Relaxed structures: amorphous Si59B24Zr17 oxynitride with 44% N

A learned potential made each cell by melting and quenching, and DFT then relaxed it at 0 K.

A cell of the glass, with its volume free (B10N28O35Si24Zr7), relaxed in r2SCAN+rVV10:
104
Lattice="10.6751 0 0 0 10.6751 0 0 0 10.6751" pbc="T T T"
Zr 10.233 7.341 0.118
B 2.395 4.379 0.235
O 5.988 8.737 0.233
Si 9.829 0.192 0.304
Si 4.725 7.766 0.349
B 1.32 0.666 0.424
N 2.74 0.918 0.44
N 8.751 1.506 0.483
Si 6.929 5.575 0.551
Zr 9.731 3.836 0.914
N 5.354 6.217 0.931
Si 4.287 4.885 1.202
O 10.225 5.719 1.163
O 3.554 8.286 1.346
O 7.828 4.589 1.427
N 0.459 0.216 1.456
N 2.621 5.155 1.523
O 4.889 0.384 2.044
Si 3.296 0.663 2.015
N 0.699 8.31 1.983
O 4.806 3.633 2.175
Si 2.382 8.315 2.43
O 0.062 3.065 2.468
B 0.772 9.958 2.519
O 8.603 8.133 2.627
N 2.362 10.045 2.917
Si 2.32 5.53 3.167
Si 10.141 8.203 3.226
O 6.503 9.488 3.197
N 2.99 1.78 3.28
Si 5.618 0.094 3.48
Si 3.967 3.179 3.542
O 0.786 5.257 3.536
O 2.639 7.13 3.492
N 6.26 6.837 3.59
Si 7.284 8.163 3.635
N 10.572 9.755 3.739
O 6.579 1.275 4.027
Si 10.546 3.09 4.066
N 3.338 4.623 4.148
B 10.281 5.56 4.124
Si 2.802 0.42 4.427
O 9.997 1.607 4.401
N 10.01 6.935 4.37
N 9.467 4.398 4.48
B 5.432 6.799 4.582
N 4.396 10.546 4.724
Si 0.031 0.254 4.915
O 4.834 2.785 4.931
O 1.008 3.284 5.259
N 7.81 8.386 5.296
Si 6.435 2.031 5.489
O 6.889 3.71 5.485
N 1.604 0.451 5.609
N 4.663 6.713 5.713
Si 9.096 7.362 5.72
Si 8.38 4.361 5.779
Zr 4.433 4.564 6.013
B 5.028 10.436 6.048
O 7.906 1.565 6.175
O 8.265 5.99 6.226
O 9.936 10.557 6.306
B 4.355 7.919 6.424
N 5.274 9.053 6.511
N 5.559 0.943 6.7
Si 1.293 3.998 6.678
O 0.923 5.575 6.789
O 10.087 8.047 6.776
Si 6.931 8.643 6.764
O 2.874 3.924 7.004
Si 8.576 0.446 7.103
O 3.198 8.067 7.198
N 8.773 3.922 7.336
N 7.678 9.832 7.642
Zr 0.739 0.676 7.793
O 5.374 4.55 7.803
Zr 0.853 7.248 7.868
N 0.45 3.143 7.996
O 7.014 7.459 7.963
O 9.494 1.064 8.285
B 9.723 3.579 8.298
O 1.703 9.549 8.411
Si 5.61 0.829 8.456
Zr 8.035 5.604 8.466
Si 3.302 9.082 8.58
O 2.265 1.979 8.779
O 9.741 6.596 8.802
N 4.135 10.568 8.81
N 4.906 2.226 9.222
B 1.343 3.049 9.175
Si 5.065 3.922 9.274
N 6.849 0.513 9.607
Si 3.522 1.302 9.616
O 9.295 3.971 9.555
O 3.938 7.939 9.569
Zr 7.489 8.962 9.623
O 1.248 7.304 9.792
O 6.515 4.573 9.901
O 0.487 0.76 9.969
N 3.797 4.349 10.318
B 7.708 1.147 10.396
N 1.26 3.727 10.394
O 7.847 6.71 10.444
N 9.283 9.336 10.505

A cell of the glass, with its volume free (B9N27O35Si24Zr7), relaxed in r2SCAN+rVV10:
102
Lattice="10.9003 0 0 0 10.9003 0 0 0 10.9003" pbc="T T T"
N 4.714 7.969 0.02
Si 2.608 2.526 0.07
N 1.559 7.435 0.07
B 6.169 0.271 0.227
O 8.704 6.563 0.235
N 6.244 1.635 0.266
O 1.007 10.328 0.442
Si 5.47 6.543 0.522
O 2.899 3.938 0.832
Si 1.471 8.78 0.919
N 6.969 10.177 0.984
B 2.171 0.006 1.058
B 6.48 2.706 1.15
N 7.745 3.472 1.148
N 2.212 1.379 1.214
Zr 10.839 1.706 1.237
O 4.549 5.699 1.567
N 2.967 9.753 1.569
Si 8.454 9.975 1.605
Si 8.269 6.946 1.75
O 6.595 7.27 1.667
Zr 5.207 9.228 1.656
O 5.363 3.225 1.867
Si 4.075 4.192 1.89
N 9.553 0.201 2.007
N 8.991 8.476 2.196
N 10.18 3.22 2.572
Si 8.611 3.98 2.556
N 0.995 8.568 2.611
N 8.772 5.72 2.824
Si 2.536 9.075 3.108
O 3.817 7.966 3.165
O 3.263 3.944 3.316
Si 10.355 8.573 3.332
O 0.496 1.183 3.431
O 5.427 10.131 3.475
Si 10.003 0.366 3.627
N 7.682 3.586 3.979
Zr 0.612 3.105 4.317
O 10.305 9.857 4.328
O 8.721 0.941 4.424
Si 9.485 5.954 4.408
O 10.095 7.441 4.399
O 2.832 10.057 4.388
N 0.067 5.115 4.698
N 4.835 5.709 4.713
Si 4.021 7.216 4.679
Si 3.782 4.373 4.799
Si 4.55 10.081 4.807
O 2.388 6.933 4.87
Si 8.25 2.37 4.986
O 4.719 3.215 5.446
Zr 6.597 4.712 5.495
Si 1.353 5.842 5.534
O 9.701 2.945 5.65
O 2.365 4.485 5.62
N 8.251 5.932 5.648
N 4.647 8.543 5.604
N 4.458 0.541 5.779
N 1.028 1.764 6.04
N 7.036 2.247 6.162
Si 5.339 1.896 6.29
Zr 2.398 0.225 6.483
Si 10.603 2.282 6.946
O 1.005 6.415 6.998
Si 8.429 6.953 7.013
O 9.879 7.664 7.001
O 7.29 8.124 7.028
Si 4.044 8.421 7.248
O 2.631 9.225 7.24
O 3.95 6.776 7.268
O 5.668 5.02 7.431
O 9.548 1.274 7.606
B 0.062 7.161 7.662
B 4.521 5.68 7.854
N 5.256 2.035 7.981
O 0.039 3.504 7.986
O 2.994 0.989 8.134
Zr 7.626 1.479 8.141
O 8.339 6.066 8.396
Si 6.806 8.944 8.356
N 5.086 8.906 8.518
O 7.302 10.454 8.467
B 4.009 1.717 8.697
N 3.869 5.089 8.984
O 0.134 7.393 8.99
N 7.594 3.176 9.219
B 2.616 5.223 9.334
Zr 5.571 3.674 9.459
Si 0.272 3.979 9.513
N 1.309 5.343 9.606
O 7.408 8.125 9.628
Si 7.708 6.519 9.83
N 3.863 2.405 9.905
B 0.978 6.812 9.916
B 4.886 9.01 9.973
O 1.064 2.783 10.337
O 9.817 4.276 10.332
N 6.32 5.638 10.289
Si 8.606 3.159 10.559
O 5.041 10.34 10.582
O 9.448 1.767 10.676

A cell of the glass, with its volume free (B10N28O35Si24Zr7), relaxed in r2SCAN+rVV10:
104
Lattice="10.8537 0 0 0 10.8537 0 0 0 10.8537" pbc="T T T"
O 4.235 2.552 0.011
N 2.918 5.474 0.122
Si 5.598 7.191 0.081
Zr 4.404 9.919 0.305
O 8.429 8.193 0.385
N 1.729 3.025 0.495
O 1.888 7.849 0.737
O 2.803 0.523 0.819
N 8.418 4.294 0.777
Si 10.016 5.009 0.848
Si 7.022 1.204 0.999
O 5.172 5.893 0.954
B 3.951 5.255 1.132
O 5.904 8.442 1.07
O 5.696 0.242 1.153
O 8.352 0.243 1.256
O 10.145 6.516 1.446
Si 9.126 7.752 1.776
B 7.698 3.802 1.972
O 10.701 4.056 1.956
N 7.004 2.523 2.069
Si 1.082 3.028 2.084
N 3.709 9.286 2.079
Si 2.207 8.522 2.159
Si 2.073 0.408 2.349
O 0.816 1.448 2.267
O 3.818 4.535 2.261
B 8.443 10.181 2.294
N 9.623 9.246 2.377
N 1.213 9.828 2.454
O 8.049 7.03 2.808
B 10.739 9.888 3.026
Zr 5.473 9.224 3.156
N 7.454 4.402 3.297
N 7.416 10.076 3.259
O 3.11 0.951 3.474
O 2.087 7.546 3.455
N 1.801 3.479 3.598
Si 6.562 2.898 3.681
Si 3.497 3.91 3.741
B 4.422 1.264 3.947
N 4.804 2.704 3.96
Si 7.835 5.912 3.971
O 10.6 10.655 4.14
N 5.321 0.217 4.28
O 4.41 8.08 4.536
Si 7.027 0.213 4.589
B 0.751 3.812 4.571
N 7.593 1.895 4.709
O 10.424 3.009 4.666
Si 2.762 8.141 4.846
N 3.478 5.038 4.999
N 6.676 6.295 5.171
N 9.018 5.952 5.332
Si 9.105 2.325 5.441
N 0.913 5.024 5.391
B 2.266 5.63 5.488
N 2.134 9.522 5.577
Zr 0.891 0.292 5.743
O 7.497 10.139 5.858
Zr 4.767 6.397 6.027
B 7.773 6.171 6.103
N 2.491 6.965 6.078
O 9.664 0.989 6.176
Si 10.458 5.787 6.195
O 2.147 1.776 6.507
O 8.831 3.3 6.745
O 10.753 7.09 7.182
O 4.981 8.02 7.256
O 0.13 9.972 7.289
Zr 8.757 10.301 7.324
Zr 1.585 8.543 7.41
O 7.723 6.134 7.453
O 5.148 5.403 7.745
O 10.436 4.924 7.769
O 0.219 2.331 7.94
Si 1.869 2.405 8.002
Si 9.865 3.354 7.99
O 7.312 0.419 8.27
N 4.877 0.825 8.476
Si 6.558 5.674 8.517
B 6.065 0.035 8.6
B 3.512 0.287 8.624
Si 4.568 8.693 8.607
O 8.541 8.79 8.583
N 3.2 9.726 8.576
N 2.343 3.859 8.713
Si 0.033 6.266 8.833
N 2.496 1.237 9.123
N 1.513 7.054 9.074
N 6.82 4.195 9.187
O 5.817 9.622 9.243
Zr 5.286 2.777 9.252
O 9.285 3.173 9.445
O 9.472 6.592 9.542
N 6.743 6.91 9.708
Si 8.279 7.694 9.715
N 4.172 7.782 10.062
Si 7.879 3.427 10.213
Si 1.876 4.329 10.239
O 0.255 5.017 10.325
N 6.956 2.018 10.379
Si 2.597 7.042 10.368
Si 2.76 1.867 10.689

A cell of the glass, with its volume free (B10N26O34Si23Zr6), relaxed in r2SCAN+rVV10:
99
Lattice="10.6273 0 0 0 10.6273 0 0 0 10.6273" pbc="T T T"
Si 1.841 3.232 0.075
O 2.689 4.633 0.103
O 0.508 0.377 0.327
B 6.881 8.852 0.34
Si 2.152 0.36 0.383
B 6.884 0.676 0.39
N 2.902 1.95 0.358
O 7.696 7.751 0.355
Zr 9.628 9.706 0.543
Si 7.458 6.152 0.567
N 5.501 0.953 0.719
N 7.511 10.071 0.745
Zr 3.691 8.609 0.822
O 8.983 5.737 0.945
Si 2.386 6.041 0.916
O 0.768 3.247 1.268
O 10.177 8.136 1.582
O 6.443 6.038 1.8
N 3.754 6.564 1.752
N 0.955 5.796 1.888
Si 10.053 6.555 1.899
N 2.682 10.342 1.893
N 4.959 9.039 2.546
Zr 4.924 0.419 2.646
Si 0.863 4.23 2.575
Si 5.076 6.075 2.68
O 0.704 1.332 3.159
Si 2.109 0.472 3.369
O 8.675 1.513 3.369
N 10.046 3.817 3.432
O 5.173 4.558 3.398
O 3.437 1.602 3.504
O 6.413 2.53 3.541
O 2.16 4.008 3.519
N 9.408 6.204 3.476
B 7.342 1.518 3.635
B 8.966 4.774 3.632
Si 10.105 2.148 3.834
B 4.986 8.447 3.827
O 6.735 0.277 3.854
O 7.679 4.542 3.988
O 5.196 7.099 3.989
B 6.399 3.931 4.088
Zr 3.635 3.345 4.645
N 2.133 10.255 4.736
Si 10.003 6.981 4.814
N 10.283 8.574 4.774
O 4.789 9.313 5.025
O 10.275 2.024 5.45
B 9.694 9.473 5.495
N 5.845 3.873 5.593
O 0.732 6.213 5.62
O 7.318 8.359 5.583
Si 3.162 9.513 5.716
N 3.585 5.335 5.821
O 2.817 7.926 5.881
Zr 6.765 10.27 5.877
O 7.716 1.842 6.018
O 9.092 6.422 6.175
Si 2.401 6.456 6.175
N 8.962 10.358 6.195
N 5.29 1.317 6.323
O 2.707 2.856 6.322
Si 9.25 1.359 6.492
Si 5.164 5.203 6.499
Si 6.365 2.597 6.636
Si 7.634 7.206 6.626
O 6.346 6.281 6.701
Si 0.011 5.902 7.247
O 10.296 4.331 7.301
N 3.31 10.168 7.335
Si 4.632 0.551 7.665
N 1.802 6.031 7.762
Zr 2.81 4.04 7.854
N 5.955 10.049 7.988
N 9.458 1.854 8.076
N 4.757 4.722 8.096
O 8.033 7.765 8.086
N 6.871 3.108 8.235
O 1.618 8.737 8.214
N 10.313 6.964 8.547
B 2.602 9.668 8.504
Si 10.362 3.262 8.559
B 9.27 7.945 8.675
O 4.372 1.677 8.816
Si 1.373 7.32 8.956
Si 8.196 2.465 9.116
N 1.297 3.19 9.098
B 5.758 9.3 9.076
Si 5.929 4.234 9.206
O 9.533 9.089 9.349
O 9.207 3.641 9.675
O 6.882 5.371 9.889
N 2.92 9.993 9.874
N 5.587 8.714 10.262
O 7.699 1.59 10.362
Si 4.506 1.99 10.432
O 5.207 3.464 10.448
N 2.132 7.295 10.442

A cell of the glass, with its volume free (B9N27O33Si23Zr7), relaxed in r2SCAN+rVV10:
99
Lattice="10.5965 0 0 0 10.5965 0 0 0 10.5965" pbc="T T T"
O 5.358 8.319 0.15
O 7.689 3.272 0.413
O 9.915 8.917 0.362
Si 5.035 1.986 0.622
Si 6.628 4.464 0.636
N 6.954 6.029 0.568
N 3.309 1.78 0.675
N 5.094 3.774 0.658
N 2.29 4.421 0.687
Zr 0.313 5.47 0.704
B 0.397 9.697 0.669
Si 7.768 1.643 0.78
Si 6.168 7.35 1.203
O 1.598 7.159 1.327
N 6.277 1.148 1.433
O 10.157 3.866 1.539
Si 2.446 2.952 1.687
O 8.996 1.526 1.9
O 9.569 6.605 1.927
O 7.186 8.426 1.937
N 0.931 9.531 2.009
N 1.166 1.869 2.186
Zr 9.126 8.645 2.21
B 1.631 8.254 2.252
O 5.081 6.731 2.372
Si 10.199 2.537 2.463
O 3.331 10.513 2.566
Si 1.763 0.339 2.755
Zr 2.69 5.965 2.802
N 3.205 3.748 2.971
Zr 6.499 0.049 3.444
O 6.734 4.08 3.416
O 0.793 5.595 3.442
N 2.399 8.001 3.404
Si 9.899 6.279 3.543
O 5.321 9.197 3.644
B 5.182 6.42 3.744
O 5.416 1.719 3.802
O 8.549 10.033 3.907
B 7.352 5.195 4.041
N 10.063 2.886 4.138
N 9.704 7.826 4.085
N 8.766 5.173 4.196
B 3.252 3.527 4.335
Zr 3.456 9.434 4.311
N 1.781 0.233 4.407
Si 5.904 3.087 4.405
O 4.006 6.235 4.381
N 6.407 6.2 4.527
B 9.545 4.097 4.802
O 4.536 3.757 5.042
Si 9.24 9.07 5.112
N 2.26 3.354 5.312
Si 0.616 2.924 5.451
O 6.888 2.823 5.693
N 6.28 0.14 5.752
Si 1.205 0.088 5.919
N 10.254 4.266 6.056
N 0.02 9.495 6.057
Si 6.115 6.613 6.18
O 5.562 8.148 6.24
N 8.079 8.679 6.333
N 0.666 1.58 6.529
Si 6.429 1.555 6.629
Si 6.558 9.39 6.728
O 2.607 10.014 6.697
Zr 3.46 4.008 6.901
O 7.48 6.413 7.05
B 8.445 7.404 6.968
O 4.978 5.765 7.122
O 4.986 2.162 7.279
N 9.772 7.256 7.448
O 2.543 5.938 7.456
Zr 0.4 5.541 7.562
Si 10.452 8.805 7.618
O 7.436 1.327 7.891
O 1.493 3.726 7.881
Si 0.933 2.225 8.069
Si 3.899 6.511 8.22
Si 2.774 9.254 8.182
N 4.064 8.146 8.268
O 1.318 8.543 8.345
O 9.707 9.983 8.431
N 6.367 9.79 8.506
B 4.786 2.441 8.649
O 2.184 1.458 8.722
B 7.272 0.367 8.887
N 3.95 3.547 8.862
O 10.217 2.057 8.99
O 10.491 5.375 9.435
Si 4.976 9.139 9.406
Si 9.862 0.547 9.545
O 5.393 1.679 9.602
N 3.467 10.074 9.559
O 3.981 5.95 9.745
N 8.2 0.617 10.072
Si 2.455 0.73 10.157
Si 3.745 4.418 10.315
N 0.773 0.185 10.425

A cell of the glass, with its volume free (B9N27O35Si24Zr7), relaxed in r2SCAN+rVV10:
102
Lattice="10.622 0 0 0 10.622 0 0 0 10.622" pbc="T T T"
B 4.671 4.141 0.001
N 7.798 4.955 0.014
N 10.101 3.323 0.061
Si 7.167 3.334 0.179
O 1.816 9.996 0.175
O 9.669 0.203 0.611
O 10.345 8.544 0.575
Zr 4.112 6.546 0.712
O 1.612 1.878 0.881
Zr 9.761 5.313 0.865
N 2.249 7.545 0.94
O 6.061 9.968 0.891
O 4.891 4.539 1.325
B 10.005 9.686 1.253
Si 0.37 2.769 1.401
O 6.806 2.951 1.769
O 0.615 4.297 2.03
O 4.288 8.652 2.022
Si 5.504 9.68 2.396
Si 5.511 3.586 2.515
Si 2.854 7.916 2.529
O 9.433 7.413 2.713
N 10.057 9.733 2.71
N 10.265 2.074 2.8
O 8.834 4.923 2.766
N 3.501 6.341 2.79
O 4.298 2.598 2.955
Si 9.91 0.624 3.409
B 9.965 8.476 3.43
N 5.066 0.325 3.451
B 4.098 1.373 3.61
O 5.675 4.739 3.627
Si 8.853 6.227 3.734
O 2.216 8.824 3.671
N 6.532 9.037 3.67
Si 4.438 5.793 4.042
Zr 10.496 3.968 4.083
B 6.49 7.671 4.106
O 2.986 1.216 4.412
O 1.776 3.893 4.407
N 7.446 6.728 4.441
O 5.22 7.166 4.605
O 9.31 0.442 4.85
N 10.169 5.912 4.762
O 10.301 8.349 4.759
Si 5.809 10.172 4.838
O 9.103 3.238 5.397
O 5.011 2.319 5.492
O 4.017 5.128 5.454
B 10.36 7.115 5.471
Zr 2.512 9.764 5.458
Zr 3.12 3.139 5.559
N 6.912 0.492 5.855
N 4.619 9.606 5.932
O 0.864 0.047 6.218
Si 8.562 0.333 6.265
Zr 6.327 6.201 6.269
Si 6.041 1.787 6.576
O 8.159 5.52 6.617
N 2.108 8.107 6.714
O 1.712 2.446 6.753
Si 8.629 3.322 6.928
N 10.395 7.156 6.93
N 6.675 8.083 7.095
N 6.871 3.191 7.2
O 8.95 9.651 7.2
O 8.918 1.587 7.318
B 2.928 7.073 7.253
O 4.331 7.192 7.251
Si 5.09 8.697 7.305
Si 1.385 1.005 7.426
O 2.916 0.273 7.497
B 0.885 7.92 7.51
O 4.142 3.854 7.744
Si 9.322 5.968 7.702
O 5.28 1.353 7.961
N 9.678 4.236 7.981
N 2.279 5.995 8.029
Si 7.997 8.557 8.088
Si 5.738 3.838 8.33
O 6.205 5.443 8.424
Si 4.143 0.386 8.593
Si 2.928 4.566 8.659
N 8.448 6.999 8.819
N 0.634 0.947 8.948
N 4.866 9.472 8.876
O 1.719 3.536 8.993
B 1.227 6.468 8.979
N 1.066 7.938 8.975
Si 0.172 3.996 9.283
Zr 9.014 0.649 9.424
N 7.618 9.615 9.367
N 0.349 5.667 9.747
Si 7.121 6.236 9.681
O 3.389 1.134 9.812
N 5.642 3.357 9.959
O 7.862 2.078 10.052
N 3.669 4.962 10.095
Si 6.15 9.097 10.104
Si 1.803 0.885 10.226
N 6.023 7.367 10.414
Si 1.251 8.496 10.558
